Relaxed crystal structures

YPdGa (Pnma), relaxed in LDA:
{"group": "Pnma", "cell": {"a": 6.811, "b": 4.38, "c": 7.43}, "sites": [["Y", "4c", 0.0161, 0.25, 0.1985], ["Ga", "4c", 0.1781, 0.25, 0.5785], ["Pd", "4c", 0.2872, 0.25, 0.9064]]}

LaPtGa (Pnma), no spin, relaxed in r2SCAN:
{"group": "Pnma", "cell": {"a": 7.28, "b": 4.539, "c": 7.841}, "sites": [["La", "4c", 0.0244, 0.25, 0.195], ["Ga", "4c", 0.1624, 0.25, 0.5747], ["Pt", "4c", 0.2849, 0.25, 0.9003]]}

LuIrGa (Pnma), no spin, relaxed in r2SCAN:
{"group": "Pnma", "cell": {"a": 6.666, "b": 4.255, "c": 7.665}, "sites": [["Lu", "4c", 0.0235, 0.25, 0.1849], ["Ga", "4c", 0.1539, 0.25, 0.5662], ["Ir", "4c", 0.2673, 0.25, 0.8854]]}

LaCuGa (Pnma), relaxed in LDA:
{"group": "Pnma", "cell": {"a": 7.531, "b": 4.51, "c": 6.759}, "sites": [["La", "4c", 0.0229, 0.25, 0.1777], ["Ga", "4c", 0.177, 0.25, 0.5984], ["Cu", "4c", 0.3351, 0.25, 0.9164]]}

LaCuGa (Pnma), relaxed in r2SCAN:
{"group": "Pnma", "cell": {"a": 7.638, "b": 4.62, "c": 7.095}, "sites": [["La", "4c", 0.0239, 0.25, 0.193], ["Ga", "4c", 0.1826, 0.25, 0.5989], ["Cu", "4c", 0.3288, 0.25, 0.9198]]}

ZrPtGa (Pnma), relaxed in r2SCAN:
{"group": "Pnma", "cell": {"a": 6.664, "b": 4.217, "c": 7.509}, "sites": [["Zr", "4c", 0.0059, 0.25, 0.1957], ["Ga", "4c", 0.1691, 0.25, 0.5819], ["Pt", "4c", 0.2709, 0.25, 0.9079]]}

LuGaAl (Pnma), no spin, relaxed in r2SCAN:
{"group": "Pnma", "cell": {"a": 6.83, "b": 4.162, "c": 8.108}, "sites": [["Lu", "4c", 0.0127, 0.25, 0.1848], ["Al", "4c", 0.1682, 0.25, 0.5727], ["Ga", "4c", 0.2781, 0.25, 0.8936]]}

LaZnGa (Pnma), relaxed in LDA:
{"group": "Pnma", "cell": {"a": 7.498, "b": 4.518, "c": 7.38}, "sites": [["La", "4c", -0.0037, 0.25, 0.2076], ["Zn", "4c", 0.186, 0.25, 0.5843], ["Ga", "4c", 0.3073, 0.25, 0.9091]]}

LaZnGa (Pnma), relaxed in r2SCAN:
{"group": "Pnma", "cell": {"a": 7.693, "b": 4.613, "c": 7.61}, "sites": [["La", "4c", -0.0016, 0.25, 0.2156], ["Zn", "4c", 0.1897, 0.25, 0.5846], ["Ga", "4c", 0.3022, 0.25, 0.9101]]}

CeCuGa (Pnma), relaxed in r2SCAN:
{"group": "Pnma", "cell": {"a": 7.435, "b": 4.52, "c": 7.127}, "sites": [["Ce", "4c", 0.0188, 0.25, 0.198], ["Ga", "4c", 0.1849, 0.25, 0.5949], ["Cu", "4c", 0.3198, 0.25, 0.9205]]}
